Relaxed structures from a DFT study of TiCl4 adsorbed on hydroxylated β-Ga2O3(010), with 5.8 terminal OH and 5.8 bridging OH per nm²

They can include metastable forms and reference structures, such as a clean host or a free molecule. Learned potentials proposed many of the starting structures, and made any amorphous part.

A slab (Cl4Ga48H32O88Ti), relaxed in r2SCAN+rVV10 with the first 64 atoms held:
173
Lattice="11.595 0 0 -2.9132 11.8541 0 0 0 33" pbc="T T F"
H 0.086 2.013 5
H 5.877 2.017 5.003
H 3.481 5.823 5.08
H 9.279 5.826 5.08
H 0.776 6.104 5.14
H 6.575 6.106 5.142
H 3.143 9.469 5.338
H 8.938 9.467 5.337
O 2.661 6.245 5.365
O 8.458 6.245 5.366
O -0.102 5.953 5.536
O 5.697 5.956 5.538
O 2.764 10.25 5.752
O 8.56 10.249 5.751
O -0.211 1.915 5.909
O 5.583 1.913 5.912
H -0.789 7.461 6.334
H 5.008 7.463 6.335
H 4.661 0.448 6.402
H 10.461 0.448 6.402
H -1.98 11.414 6.382
H 3.818 11.414 6.382
H 4.384 3.201 6.571
H 10.173 3.206 6.567
Ga 0.117 4.928 7.009
Ga 5.914 4.929 7.009
Ga 2.827 6.977 6.999
Ga 8.624 6.977 7
O 1.466 0.061 7.066
O 7.263 0.061 7.067
O -1.32 7.886 7.054
O 4.476 7.888 7.054
O 1.3 11.826 7.138
O 7.098 11.827 7.137
O 1.547 3.789 7.156
O 7.344 3.789 7.156
O 4.306 3.982 7.152
O 10.102 3.982 7.155
O 1.374 8.075 7.207
O 7.172 8.075 7.207
Ga 1.709 9.922 7.244
Ga 7.506 9.922 7.244
Ga 1.116 1.959 7.26
Ga 6.912 1.959 7.261
Ga 2.921 4.041 8.534
Ga 8.717 4.042 8.535
Ga 4.236 1.048 8.644
Ga 10.034 1.049 8.644
O 2.686 2.036 8.598
O 8.483 2.036 8.598
O 0.06 5.902 8.586
O 5.857 5.903 8.587
O 2.857 5.961 8.554
O 8.654 5.961 8.554
Ga -0.029 7.827 8.558
Ga 5.768 7.827 8.558
O 0.17 9.835 8.603
O 5.967 9.835 8.604
Ga -1.381 10.825 8.586
Ga 4.416 10.825 8.587
O 2.834 9.941 8.747
O 8.632 9.941 8.747
O 0.025 1.931 8.768
O 5.823 1.93 8.769
O 4.152 3.974 10.048
O -1.288 7.875 10.044
O 4.507 7.889 10.038
O 1.543 3.845 10.13
O 7.338 3.851 10.14
O 9.947 3.989 10.054
Ga -0.032 4.847 10.084
Ga 5.761 4.841 10.077
Ga 2.903 7.01 10.063
Ga 8.696 7.004 10.071
O 1.332 8.011 10.144
O 7.126 8.017 10.134
O 4.276 0.045 10.19
O 10.068 0.051 10.187
Ga 1.331 1.871 10.211
Ga 7.124 1.876 10.226
Ga 1.548 9.988 10.219
Ga 7.341 9.994 10.205
O -1.399 11.815 10.152
O 4.392 11.82 10.155
Ga 2.986 4.042 11.562
Ga 8.784 4.059 11.576
O 0.058 5.89 11.6
O 5.836 5.905 11.579
O 2.826 5.958 11.572
O 8.604 5.974 11.594
Ga -0.121 7.805 11.575
Ga 5.675 7.822 11.562
Ga 4.362 1.046 11.741
Ga 10.143 1.073 11.722
O 0.171 1.921 11.737
O 2.785 2.046 11.656
O 8.569 2.072 11.661
O 0.099 9.79 11.655
O 5.883 9.816 11.651
O 2.704 9.945 11.75
O 8.499 9.945 11.73
Ga -1.472 10.794 11.693
Ga 4.309 10.822 11.712
O 5.966 1.923 11.756
O 4.296 4.013 13.012
O 10.058 4.01 13.019
O 4.369 7.849 13.01
O -1.393 7.853 13.017
O 1.651 3.916 13.136
Ga 0.065 4.867 13.135
Ga 5.869 4.925 13.119
Ga 2.795 6.939 13.113
Ga 8.6 6.997 13.129
O 7.014 7.947 13.133
Ga 1.433 1.888 13.219
O 7.404 3.917 13.203
O 1.261 7.947 13.2
Ga 7.235 9.973 13.214
O -1.416 11.807 13.244
O 4.299 0.01 13.272
O 10.086 0.054 13.263
Ga 7.212 1.922 13.268
Ga 1.458 9.94 13.264
O 4.372 11.852 13.253
Ga 3.184 3.979 14.51
Ga 5.481 7.884 14.509
O 0.072 2.077 14.608
O 2.781 2.149 14.604
O 8.599 2.177 14.631
Ga 8.987 4.038 14.569
O 0.071 5.926 14.649
O 2.825 5.868 14.65
O 8.598 5.94 14.645
Ga -0.321 7.827 14.567
O 0.068 9.687 14.627
O 5.887 9.712 14.602
O 8.597 9.782 14.602
O 5.844 1.922 14.725
O 5.841 5.997 14.656
O 2.826 9.939 14.719
Ga 4.206 1.009 14.819
Ga 10.084 1.119 14.771
Ga -1.418 10.743 14.753
Ga 4.461 10.853 14.801
H 5.708 2.75 15.232
H 2.963 9.113 15.227
H -0.437 5.452 15.373
H 5.386 5.492 15.372
H 3.277 6.375 15.366
H 9.105 6.416 15.369
H 0.477 2.179 15.498
H 8.192 9.686 15.494
O 4.501 4.045 15.866
O 4.161 7.819 15.863
O 10.066 4.339 16.017
O -1.4 7.524 16.015
O -1.555 11.632 16.341
O 3.956 0.195 16.406
O 10.22 0.23 16.356
H 7.17 0.675 16.441
O 4.706 11.679 16.383
H 1.504 11.207 16.478
H 2.291 0.01 16.606
H 10.374 3.624 16.588
H -1.712 8.239 16.583
H 6.375 11.848 16.616
H 4.213 3.848 16.763
H 4.449 8.015 16.76
Cl 0.502 2.323 17.631
Cl 8.169 9.535 17.627
Ti -0.001 0 17.9
Cl 9.945 0.347 19.343
Cl -1.251 11.503 19.326

A slab (Cl4Ga48H32O88Ti), relaxed in r2SCAN+rVV10 with the first 64 atoms held:
173
Lattice="11.595 0 0 -2.9132 11.8541 0 0 0 33" pbc="T T F"
H 0.086 2.013 5
H 5.877 2.017 5.003
H 3.481 5.823 5.08
H 9.279 5.826 5.08
H 0.776 6.104 5.14
H 6.575 6.106 5.142
H 3.143 9.469 5.338
H 8.938 9.467 5.337
O 2.661 6.245 5.365
O 8.458 6.245 5.366
O -0.102 5.953 5.536
O 5.697 5.956 5.538
O 2.764 10.25 5.752
O 8.56 10.249 5.751
O -0.211 1.915 5.909
O 5.583 1.913 5.912
H -0.789 7.461 6.334
H 5.008 7.463 6.335
H 4.661 0.448 6.402
H 10.461 0.448 6.402
H -1.98 11.414 6.382
H 3.818 11.414 6.382
H 4.384 3.201 6.571
H 10.173 3.206 6.567
Ga 0.117 4.928 7.009
Ga 5.914 4.929 7.009
Ga 2.827 6.977 6.999
Ga 8.624 6.977 7
O 1.466 0.061 7.066
O 7.263 0.061 7.067
O -1.32 7.886 7.054
O 4.476 7.888 7.054
O 1.3 11.826 7.138
O 7.098 11.827 7.137
O 1.547 3.789 7.156
O 7.344 3.789 7.156
O 4.306 3.982 7.152
O 10.102 3.982 7.155
O 1.374 8.075 7.207
O 7.172 8.075 7.207
Ga 1.709 9.922 7.244
Ga 7.506 9.922 7.244
Ga 1.116 1.959 7.26
Ga 6.912 1.959 7.261
Ga 2.921 4.041 8.534
Ga 8.717 4.042 8.535
Ga 4.236 1.048 8.644
Ga 10.034 1.049 8.644
O 2.686 2.036 8.598
O 8.483 2.036 8.598
O 0.06 5.902 8.586
O 5.857 5.903 8.587
O 2.857 5.961 8.554
O 8.654 5.961 8.554
Ga -0.029 7.827 8.558
Ga 5.768 7.827 8.558
O 0.17 9.835 8.603
O 5.967 9.835 8.604
Ga -1.381 10.825 8.586
Ga 4.416 10.825 8.587
O 2.834 9.941 8.747
O 8.632 9.941 8.747
O 0.025 1.931 8.768
O 5.823 1.93 8.769
O 9.946 3.981 10.046
O -1.29 7.882 10.041
O 4.506 7.879 10.045
O 1.545 3.849 10.134
O 7.339 3.846 10.133
O 4.149 3.978 10.05
Ga -0.035 4.837 10.069
Ga 5.763 4.837 10.069
Ga 2.9 6.998 10.079
Ga 8.696 7.005 10.074
O 1.335 8.015 10.143
O 7.124 8.012 10.137
O -1.397 11.818 10.146
O 4.275 0.048 10.189
O 10.071 0.049 10.191
Ga 1.331 1.872 10.209
Ga 7.13 1.868 10.221
Ga 1.552 9.991 10.216
Ga 7.34 9.991 10.206
O 4.396 11.814 10.156
Ga 2.989 4.048 11.569
Ga 8.78 4.05 11.563
O 0.065 5.901 11.567
O 5.832 5.891 11.575
O 2.822 5.965 11.607
O 8.611 5.968 11.593
Ga -0.119 7.815 11.568
Ga 5.672 7.809 11.573
Ga 4.357 1.06 11.735
Ga 10.151 1.058 11.741
O 0.168 1.924 11.724
O 5.974 1.915 11.746
O 2.778 2.056 11.658
O 8.577 2.055 11.66
O 0.094 9.8 11.654
O 5.886 9.804 11.651
O 8.497 9.945 11.732
Ga -1.48 10.801 11.684
Ga 4.319 10.818 11.714
O 2.707 9.95 11.751
O 4.284 3.981 13.018
O 10.085 4.016 12.989
O -1.392 7.839 13.018
O 4.387 7.853 13.033
Ga 0.082 4.888 13.087
Ga 5.869 4.877 13.093
Ga 8.607 6.968 13.143
O 7.034 7.932 13.148
Ga 1.418 1.902 13.216
O 1.646 3.904 13.169
O 7.433 3.908 13.163
Ga 2.805 6.962 13.157
O 1.258 7.967 13.18
Ga 1.455 9.96 13.247
Ga 7.225 9.954 13.217
O -1.44 11.827 13.226
O 4.264 0.033 13.263
O 10.081 0.035 13.286
Ga 7.221 1.899 13.258
O 4.376 11.827 13.267
Ga 3.196 3.978 14.536
Ga 9.009 4.013 14.519
Ga -0.293 7.848 14.547
Ga 5.51 7.843 14.542
O 0.03 2.019 14.587
O 5.831 1.967 14.647
O 8.588 2.175 14.63
O 5.901 5.938 14.608
O 0.139 5.957 14.59
O 0.048 9.71 14.63
O 5.868 9.692 14.598
O 8.605 9.783 14.6
O 2.758 2.124 14.66
O 2.87 5.879 14.682
O 8.659 5.9 14.676
Ga -1.428 10.773 14.736
Ga 4.23 1.025 14.825
Ga 10.042 1.074 14.816
O 2.758 9.914 14.75
Ga 4.418 10.795 14.811
H 5.763 2.745 15.234
H -0.057 2.819 15.153
H -0.3 5.475 15.334
H 5.457 5.468 15.35
H 3.379 6.381 15.382
H 9.205 6.395 15.367
H 8.214 9.687 15.497
H 2.23 10.302 15.487
O 10.373 4.072 15.801
O 4.512 4.003 15.881
H 1.522 0.944 15.951
O -1.333 7.46 16.012
O 4.461 7.506 16.025
O 1.355 0.019 16.207
O 4.478 0.001 16.293
O 4.678 11.562 16.418
O 10.188 0.286 16.458
H -1.663 8.17 16.579
H 4.213 8.253 16.575
H 9.273 0.036 16.742
H 6.826 0.198 16.741
H 10.242 3.796 16.714
H 4.209 3.977 16.793
H 0.794 11.759 16.867
Cl 8.464 9.603 17.576
Cl 0.557 2.359 17.781
Ti 0.102 0.087 17.927
Cl -1.032 11.529 19.219
Cl 10.116 0.247 19.464

A slab (Cl4Ga48H32O88Ti), relaxed in r2SCAN+rVV10 with the first 64 atoms held:
173
Lattice="11.595 0 0 -2.9132 11.8541 0 0 0 33" pbc="T T F"
H 0.086 2.013 5
H 5.877 2.017 5.003
H 3.481 5.823 5.08
H 9.279 5.826 5.08
H 0.776 6.104 5.14
H 6.575 6.106 5.142
H 3.143 9.469 5.338
H 8.938 9.467 5.337
O 2.661 6.245 5.365
O 8.458 6.245 5.366
O -0.102 5.953 5.536
O 5.697 5.956 5.538
O 2.764 10.25 5.752
O 8.56 10.249 5.751
O -0.211 1.915 5.909
O 5.583 1.913 5.912
H -0.789 7.461 6.334
H 5.008 7.463 6.335
H 4.661 0.448 6.402
H 10.461 0.448 6.402
H -1.98 11.414 6.382
H 3.818 11.414 6.382
H 4.384 3.201 6.571
H 10.173 3.206 6.567
Ga 0.117 4.928 7.009
Ga 5.914 4.929 7.009
Ga 2.827 6.977 6.999
Ga 8.624 6.977 7
O 1.466 0.061 7.066
O 7.263 0.061 7.067
O -1.32 7.886 7.054
O 4.476 7.888 7.054
O 1.3 11.826 7.138
O 7.098 11.827 7.137
O 1.547 3.789 7.156
O 7.344 3.789 7.156
O 4.306 3.982 7.152
O 10.102 3.982 7.155
O 1.374 8.075 7.207
O 7.172 8.075 7.207
Ga 1.709 9.922 7.244
Ga 7.506 9.922 7.244
Ga 1.116 1.959 7.26
Ga 6.912 1.959 7.261
Ga 2.921 4.041 8.534
Ga 8.717 4.042 8.535
Ga 4.236 1.048 8.644
Ga 10.034 1.049 8.644
O 2.686 2.036 8.598
O 8.483 2.036 8.598
O 0.06 5.902 8.586
O 5.857 5.903 8.587
O 2.857 5.961 8.554
O 8.654 5.961 8.554
Ga -0.029 7.827 8.558
Ga 5.768 7.827 8.558
O 0.17 9.835 8.603
O 5.967 9.835 8.604
Ga -1.381 10.825 8.586
Ga 4.416 10.825 8.587
O 2.834 9.941 8.747
O 8.632 9.941 8.747
O 0.025 1.931 8.768
O 5.823 1.93 8.769
O -1.286 7.877 10.044
O 4.509 7.884 10.041
O 7.341 3.85 10.138
O 1.539 3.852 10.13
O 4.147 3.984 10.052
O 9.944 3.983 10.065
Ga -0.039 4.843 10.074
Ga 5.765 4.838 10.074
Ga 2.904 7.01 10.061
Ga 8.699 7.003 10.068
O 1.332 8.012 10.14
O 7.129 8.009 10.132
O 10.079 0.046 10.187
O 4.273 0.05 10.19
Ga 1.325 1.874 10.216
Ga 7.128 1.875 10.22
Ga 1.549 9.994 10.216
Ga 7.346 9.988 10.21
O -1.407 11.819 10.152
O 4.397 11.816 10.155
O 2.774 2.065 11.648
Ga 8.787 4.049 11.599
Ga 2.972 4.056 11.561
O 0.038 5.887 11.59
O 5.838 5.893 11.582
O 2.805 5.972 11.58
O 8.609 5.967 11.586
Ga -0.113 7.812 11.568
Ga 5.686 7.811 11.564
O 0.099 9.799 11.644
O 5.895 9.799 11.639
Ga 4.356 1.069 11.732
Ga 10.149 1.059 11.73
O 5.975 1.925 11.749
O 0.158 1.952 11.744
O 8.578 2.062 11.65
O 2.707 9.941 11.748
O 8.511 9.916 11.737
Ga -1.477 10.793 11.691
Ga 4.324 10.802 11.704
O 4.255 4.031 13.016
O -1.391 7.838 13.023
O 4.388 7.855 13.01
O 10.018 4.039 13.103
Ga 0.031 4.851 13.104
Ga 5.858 4.881 13.108
Ga 2.803 6.992 13.1
Ga 8.598 6.982 13.114
O 7.033 7.948 13.146
O 10.1 0.025 13.248
Ga 1.429 1.887 13.22
Ga 7.248 1.872 13.241
O 1.625 3.916 13.171
O 7.413 3.908 13.177
O 1.249 7.974 13.174
Ga 1.449 9.986 13.243
Ga 7.241 9.954 13.227
O -1.413 11.818 13.222
O 4.289 0.056 13.265
O 4.39 11.809 13.251
Ga 3.179 3.984 14.529
Ga 5.487 7.846 14.535
Ga -0.303 7.872 14.537
O 5.869 1.981 14.636
O 2.791 2.144 14.602
O 8.653 2.137 14.564
Ga 8.822 4.028 14.63
O 5.868 5.953 14.619
O 8.678 5.965 14.65
O 0.038 9.72 14.598
O 5.845 9.684 14.591
O 0.116 1.98 14.695
O 0.18 5.919 14.652
O 2.754 5.941 14.678
O 8.553 9.87 14.73
Ga 10.08 1.042 14.812
Ga 4.25 1.063 14.832
O 2.744 9.921 14.753
Ga -1.415 10.822 14.783
Ga 4.411 10.811 14.816
H 1.144 5.908 14.89
H 6.145 2.478 15.423
H 5.436 5.47 15.366
H 3.323 6.458 15.351
H 9.187 6.462 15.353
H 8.007 10.287 15.441
H 0.666 1.749 15.466
H 2.213 10.342 15.472
H -0.656 4.779 15.749
O 4.365 4.113 15.934
O 10.203 4.184 16.016
O -1.299 7.503 16.043
O 4.349 7.511 15.971
O 4.44 0.012 16.286
O -1.355 11.782 16.313
O 7.373 11.821 16.253
H 3.97 8.282 16.404
O 4.614 11.562 16.433
H -1.654 8.262 16.513
Cl 7.525 3.968 16.745
H 6.507 11.717 16.687
H 0.666 11.754 16.72
H 6.719 0.107 16.775
H 4.005 4.238 16.817
H -2.219 11.768 16.754
Ti 9.755 4.211 17.882
Cl 0.333 4.63 18.257
Cl 9.555 2.268 18.86
Cl 8.929 5.872 19.056

A slab (Cl4Ga48H32O88Ti), relaxed in r2SCAN+rVV10 with the first 64 atoms held:
173
Lattice="11.595 0 0 -2.9132 11.8541 0 0 0 33" pbc="T T F"
H 0.086 2.013 5
H 5.877 2.017 5.003
H 3.481 5.823 5.08
H 9.279 5.826 5.08
H 0.776 6.104 5.14
H 6.575 6.106 5.142
H 3.143 9.469 5.338
H 8.938 9.467 5.337
O 2.661 6.245 5.365
O 8.458 6.245 5.366
O -0.102 5.953 5.536
O 5.697 5.956 5.538
O 2.764 10.25 5.752
O 8.56 10.249 5.751
O -0.211 1.915 5.909
O 5.583 1.913 5.912
H -0.789 7.461 6.334
H 5.008 7.463 6.335
H 4.661 0.448 6.402
H 10.461 0.448 6.402
H -1.98 11.414 6.382
H 3.818 11.414 6.382
H 4.384 3.201 6.571
H 10.173 3.206 6.567
Ga 0.117 4.928 7.009
Ga 5.914 4.929 7.009
Ga 2.827 6.977 6.999
Ga 8.624 6.977 7
O 1.466 0.061 7.066
O 7.263 0.061 7.067
O -1.32 7.886 7.054
O 4.476 7.888 7.054
O 1.3 11.826 7.138
O 7.098 11.827 7.137
O 1.547 3.789 7.156
O 7.344 3.789 7.156
O 4.306 3.982 7.152
O 10.102 3.982 7.155
O 1.374 8.075 7.207
O 7.172 8.075 7.207
Ga 1.709 9.922 7.244
Ga 7.506 9.922 7.244
Ga 1.116 1.959 7.26
Ga 6.912 1.959 7.261
Ga 2.921 4.041 8.534
Ga 8.717 4.042 8.535
Ga 4.236 1.048 8.644
Ga 10.034 1.049 8.644
O 2.686 2.036 8.598
O 8.483 2.036 8.598
O 0.06 5.902 8.586
O 5.857 5.903 8.587
O 2.857 5.961 8.554
O 8.654 5.961 8.554
Ga -0.029 7.827 8.558
Ga 5.768 7.827 8.558
O 0.17 9.835 8.603
O 5.967 9.835 8.604
Ga -1.381 10.825 8.586
Ga 4.416 10.825 8.587
O 2.834 9.941 8.747
O 8.632 9.941 8.747
O 0.025 1.931 8.768
O 5.823 1.93 8.769
O 9.947 3.984 10.05
O 4.51 7.873 10.043
O 1.538 3.852 10.136
O 7.342 3.852 10.131
O 4.145 3.981 10.056
Ga -0.035 4.844 10.072
Ga 5.76 4.836 10.07
Ga 2.899 7.003 10.071
Ga 8.698 6.99 10.086
O -1.293 7.874 10.051
O 1.33 8.011 10.135
O 7.13 8.001 10.139
O -1.406 11.822 10.15
O 10.078 0.044 10.186
O 4.274 0.051 10.186
Ga 1.325 1.877 10.218
Ga 7.13 1.87 10.217
Ga 1.548 9.993 10.207
Ga 7.35 9.985 10.211
O 4.402 11.815 10.156
O 2.769 2.068 11.648
Ga 8.779 4.039 11.562
Ga 2.982 4.052 11.581
O 0.035 5.905 11.577
O 5.848 5.882 11.582
O 2.802 5.966 11.592
O 8.627 5.96 11.621
Ga -0.119 7.822 11.571
Ga 5.683 7.8 11.566
O 0.092 9.799 11.63
O 5.899 9.788 11.642
Ga 4.353 1.083 11.719
Ga 10.146 1.059 11.73
O 0.161 1.934 11.749
O 5.97 1.939 11.737
O 8.572 2.057 11.65
O 2.718 9.944 11.728
O 8.515 9.917 11.736
Ga -1.477 10.808 11.695
Ga 4.334 10.805 11.706
O 4.248 4.02 13.043
O 10.085 3.983 13.009
O 4.399 7.843 13.014
Ga 0.066 4.885 13.091
Ga 5.852 4.872 13.108
Ga 2.809 6.972 13.13
O -1.385 7.826 13.079
O 1.27 7.99 13.147
O 10.072 0.016 13.24
O 4.289 0.057 13.235
Ga 1.419 1.891 13.232
O 1.613 3.904 13.184
O 7.423 3.894 13.181
Ga 8.617 6.954 13.173
O 7.058 7.925 13.17
Ga 7.245 9.941 13.22
Ga 1.467 9.998 13.209
O -1.427 11.823 13.232
Ga 7.203 1.876 13.254
O 4.366 11.815 13.256
Ga 8.971 3.952 14.506
Ga 5.5 7.84 14.539
Ga -0.209 7.907 14.531
O 0.057 9.761 14.54
O 2.779 2.146 14.603
O 8.61 2.118 14.6
Ga 3.146 4 14.587
O 5.909 5.944 14.62
O 0.09 6.001 14.567
O 5.842 9.684 14.57
O 5.833 1.969 14.651
O 8.668 5.83 14.693
O 2.835 5.923 14.67
O 2.741 9.9 14.73
O 8.548 9.857 14.707
Ga 4.218 1.037 14.811
Ga 10.018 0.963 14.834
O 0.085 1.911 14.76
Ga -1.425 10.796 14.786
Ga 4.397 10.79 14.81
H 5.765 2.75 15.233
H 5.447 5.457 15.346
H 0.557 5.635 15.343
H 3.357 6.422 15.368
H 8.004 10.219 15.447
H 0.658 1.504 15.459
H -0.586 3.283 15.545
H 9.068 6.223 15.493
H 2.205 10.306 15.453
O 10.295 3.874 15.888
O 4.525 4.039 15.868
O 4.439 7.515 16.019
O 1.495 0.031 16.239
O 7.307 11.739 16.263
O 1.506 11.839 16.263
O 4.573 11.53 16.433
H 4.103 8.282 16.491
Cl -1.134 7.803 16.557
H 6.679 0.109 16.735
H 6.44 11.64 16.696
H 0.652 11.727 16.706
H 4.219 4.068 16.78
H -2.183 11.705 16.805
Cl 1.309 4.368 16.961
O 8.925 5.043 17.605
Ti -1.002 4.334 17.79
H 8.622 5.657 18.284
Cl 10.385 2.343 18.684
Cl -0.403 5.641 19.49

A slab (Ga48H32O88), relaxed in r2SCAN+rVV10 with the first 64 atoms held:
168
Lattice="11.595 0 0 -2.9132 11.8541 0 0 0 29" pbc="T T F"
H 0.086 2.013 5
H 5.877 2.017 5.003
H 3.481 5.823 5.08
H 9.279 5.826 5.08
H 0.776 6.104 5.14
H 6.575 6.106 5.142
H 3.143 9.469 5.338
H 8.938 9.467 5.337
O 2.661 6.245 5.365
O 8.458 6.245 5.366
O -0.102 5.953 5.536
O 5.697 5.956 5.538
O 2.764 10.25 5.752
O 8.56 10.249 5.751
O -0.211 1.915 5.909
O 5.583 1.913 5.912
H -0.789 7.461 6.334
H 5.008 7.463 6.335
H 4.661 0.448 6.402
H 10.461 0.448 6.402
H -1.98 11.414 6.382
H 3.818 11.414 6.382
H 4.384 3.201 6.571
H 10.173 3.206 6.567
Ga 0.117 4.928 7.009
Ga 5.914 4.929 7.009
Ga 2.827 6.977 6.999
Ga 8.624 6.977 7
O 1.466 0.061 7.066
O 7.263 0.061 7.067
O -1.32 7.886 7.054
O 4.476 7.888 7.054
O 1.3 11.826 7.138
O 7.098 11.827 7.137
O 1.547 3.789 7.156
O 7.344 3.789 7.156
O 4.306 3.982 7.152
O 10.102 3.982 7.155
O 1.374 8.075 7.207
O 7.172 8.075 7.207
Ga 1.709 9.922 7.244
Ga 7.506 9.922 7.244
Ga 1.116 1.959 7.26
Ga 6.912 1.959 7.261
Ga 2.921 4.041 8.534
Ga 8.717 4.042 8.535
Ga 4.236 1.048 8.644
Ga 10.034 1.049 8.644
O 2.686 2.036 8.598
O 8.483 2.036 8.598
O 0.06 5.902 8.586
O 5.857 5.903 8.587
O 2.857 5.961 8.554
O 8.654 5.961 8.554
Ga -0.029 7.827 8.558
Ga 5.768 7.827 8.558
O 0.17 9.835 8.603
O 5.967 9.835 8.604
Ga -1.381 10.825 8.586
Ga 4.416 10.825 8.587
O 2.834 9.941 8.747
O 8.632 9.941 8.747
O 0.025 1.931 8.768
O 5.823 1.93 8.769
O 4.155 3.98 10.044
O -1.29 7.879 10.041
O 4.505 7.885 10.036
O 1.542 3.845 10.131
O 7.341 3.851 10.136
O 9.951 3.985 10.05
Ga -0.032 4.846 10.081
Ga 5.765 4.843 10.075
Ga 2.898 7.009 10.061
Ga 8.697 7.004 10.07
O 1.329 8.011 10.14
O 7.129 8.016 10.138
O 4.273 0.05 10.195
O 10.073 0.049 10.186
Ga 1.33 1.869 10.22
Ga 7.12 1.873 10.22
Ga 1.549 9.993 10.215
Ga 7.343 9.994 10.214
O -1.405 11.815 10.151
O 4.397 11.819 10.155
Ga 2.987 4.035 11.554
Ga 8.791 4.051 11.57
O 0.046 5.897 11.595
O 5.856 5.912 11.575
O 2.811 5.952 11.568
O 8.614 5.964 11.589
Ga -0.125 7.814 11.57
Ga 5.675 7.829 11.555
Ga 10.146 1.07 11.723
O 5.964 1.927 11.745
O 2.784 2.056 11.655
O 8.571 2.071 11.657
O 0.098 9.793 11.65
O 5.885 9.804 11.652
O 2.701 9.944 11.742
O 8.503 9.935 11.745
Ga -1.474 10.796 11.694
Ga 4.313 10.813 11.707
Ga 4.356 1.049 11.752
O 0.167 1.931 11.75
O 4.294 4.034 12.998
O 10.087 3.99 13.016
O 4.375 7.828 13
O -1.423 7.865 13.01
Ga 0.07 4.892 13.131
Ga 5.88 4.92 13.107
Ga 2.785 6.946 13.101
Ga 8.593 6.97 13.127
O 10.067 0.042 13.24
Ga 1.41 1.886 13.248
Ga 7.227 1.921 13.243
O 1.628 3.905 13.16
O 7.427 3.922 13.187
O 1.24 7.938 13.178
O 7.038 7.963 13.165
Ga 7.265 9.973 13.248
O -1.398 11.818 13.219
O 4.365 11.851 13.244
O 4.31 0.017 13.293
Ga 1.443 9.944 13.254
Ga 3.185 3.985 14.494
Ga -0.345 7.845 14.548
Ga 5.478 7.881 14.499
O 2.813 2.157 14.587
O 8.617 2.163 14.632
Ga 9.009 4.014 14.552
O 2.815 5.873 14.64
O 8.612 5.907 14.649
O 5.858 5.993 14.646
O 0.048 9.686 14.611
O 5.856 9.71 14.603
O 2.831 9.861 14.642
O 5.862 1.994 14.662
O 0.056 5.952 14.655
Ga 4.247 1.033 14.838
Ga 10.057 1.031 14.814
O 0.126 1.906 14.781
O 8.552 9.954 14.772
Ga -1.372 10.829 14.795
Ga 4.419 10.839 14.784
H 5.723 2.824 15.16
H 2.913 9.07 15.205
H -0.45 5.451 15.361
H 5.394 5.497 15.362
H 3.284 6.372 15.352
H 9.117 6.413 15.355
H 0.671 1.446 15.48
H 8.017 10.409 15.478
O 4.497 4.079 15.858
O 4.175 7.777 15.871
O 10.12 4.282 16.006
O -1.464 7.576 15.997
O 1.476 0.061 16.226
H 7.173 0.814 16.194
H 10.591 3.496 16.298
H -1.927 8.365 16.293
O 7.2 11.804 16.252
O 4.365 11.722 16.36
O 4.193 0.353 16.495
H 2.362 0.141 16.622
H 6.298 11.677 16.593
H 4.247 3.761 16.731
H 2.1 11.75 16.721
H 4.456 7.968 16.77
